Relaxed surfaces of NbO (Pm-3m)

Miller indices refer to the conventional cell with roughly a = 4.2 Å. A slab's termination, or an adsorbate's site, needn't be the most stable one. Unless it was free, the lattice is the bulk crystal's, which may come from another functional.

A (100) slab (6 Nb and 6 O atoms), relaxed in RPBE with the first 6 atoms held:
12
Lattice="4.2578 0 0 0 4.2578 0 0 0 21.1667" pbc="T T F"
O 2.129 0 9.519
O 0 2.129 9.519
Nb 2.129 2.129 9.519
O 0 0 11.648
Nb 2.129 0 11.648
Nb 0 2.129 11.648
O 0 0 7.092
Nb 2.129 0 7.483
Nb 0 2.129 7.483
Nb 2.129 2.129 13.589
O 2.129 0 13.694
O 0 2.129 13.694

A (100) slab (6 Nb and 6 O atoms), relaxed in RPBE with the first 6 atoms held:
12
Lattice="4.2578 0 0 0 4.2578 0 0 0 21.1667" pbc="T T F"
O 0 0 5.842
Nb 2.129 0 6.233
Nb 0 2.129 6.233
O 2.129 0 8.269
O 0 2.129 8.269
Nb 2.129 2.129 8.269
O 0 0 10.366
Nb 2.129 0 10.523
Nb 0 2.129 10.523
Nb 2.129 2.129 12.435
O 2.129 0 12.547
O 0 2.129 12.547

A (100) slab (6 Nb and 6 O atoms), relaxed in RPBE with the first 6 atoms held:
12
Lattice="4.2578 0 0 0 4.2578 0 0 0 21.1667" pbc="T T F"
O 2.129 0 6.223
O 0 2.129 6.223
Nb 2.129 2.129 6.328
O 0 0 8.269
Nb 2.129 0 8.269
Nb 0 2.129 8.269
O 2.129 0 10.472
O 0 2.129 10.472
Nb 2.129 2.129 10.596
Nb 2.129 0 12.528
Nb 0 2.129 12.528
O 0 0 13.016

A (100) slab with N added as an adsorbate (1 N, 12 Nb and 12 O atoms), relaxed in RPBE with the first 12 atoms held:
25
Lattice="4.2578 4.2578 0 -4.2578 4.2578 0 0 0 21.1667" pbc="T T F"
O 0 2.129 6.223
O -2.129 4.258 6.223
O 2.129 4.258 6.223
O 0 6.387 6.223
Nb -2.129 2.129 6.328
Nb 2.129 2.129 6.328
O 0 0 8.269
Nb 0 2.129 8.269
Nb -2.129 4.258 8.269
O 0 4.258 8.269
Nb 2.129 4.258 8.269
Nb 0 6.387 8.269
O 0.018 2.125 10.468
O 2.133 4.24 10.468
O -2.125 4.268 10.469
Nb -2.126 6.384 10.494
O -0.01 6.383 10.469
Nb -2.126 2.126 10.553
Nb -0.143 2.123 12.554
Nb -2.123 4.103 12.555
Nb 2.134 4.401 12.554
Nb 0.154 6.381 12.555
O -4.252 4.252 12.917
O 0.006 4.251 12.917
N -2.122 2.122 13.544

A (100) slab with N added as an adsorbate (1 N, 12 Nb and 12 O atoms), relaxed in RPBE with the first 12 atoms held:
25
Lattice="4.2578 4.2578 0 -4.2578 4.2578 0 0 0 21.1667" pbc="T T F"
O 0 2.129 6.223
O -2.129 4.258 6.223
O 2.129 4.258 6.223
O 0 6.387 6.223
Nb -2.129 2.129 6.328
Nb 2.129 2.129 6.328
O 0 0 8.269
Nb 0 2.129 8.269
Nb -2.129 4.258 8.269
O 0 4.258 8.269
Nb 2.129 4.258 8.269
Nb 0 6.387 8.269
O 0.015 2.334 10.415
O 2.338 4.269 10.411
O -0.016 6.163 10.433
O -2.384 4.291 10.458
Nb -2.123 2.154 10.579
Nb -2.106 6.4 10.568
Nb 0.11 2.657 12.457
Nb 2.646 4.421 12.467
Nb 0.11 6.028 12.548
Nb -2.653 4.091 12.576
N -0.008 0.97 13.326
O 0.889 4.264 13.424
O 1.008 7.045 13.917

A (100) slab (12 Nb and 12 O atoms), relaxed in RPBE with the first 12 atoms held:
24
Lattice="4.2578 4.2578 0 -4.2578 4.2578 0 0 0 21.1667" pbc="T T F"
O 0 2.129 6.223
O -2.129 4.258 6.223
O 2.129 4.258 6.223
O 0 6.387 6.223
Nb -2.129 2.129 6.328
Nb 2.129 2.129 6.328
O 0 0 8.269
Nb 0 2.129 8.269
Nb -2.129 4.258 8.269
O 0 4.258 8.269
Nb 2.129 4.258 8.269
Nb 0 6.387 8.269
O -0.009 2.321 10.363
O 0 6.164 10.416
O -2.313 4.266 10.47
O 2.272 4.266 10.468
Nb -2.081 6.39 10.564
Nb 2.1 6.396 10.586
Nb 0.059 2.363 12.407
Nb 2.675 4.251 12.55
Nb -2.829 4.371 12.518
Nb 0.062 5.999 12.53
O 0.729 4.187 13.283
O -0.018 7.572 13.698
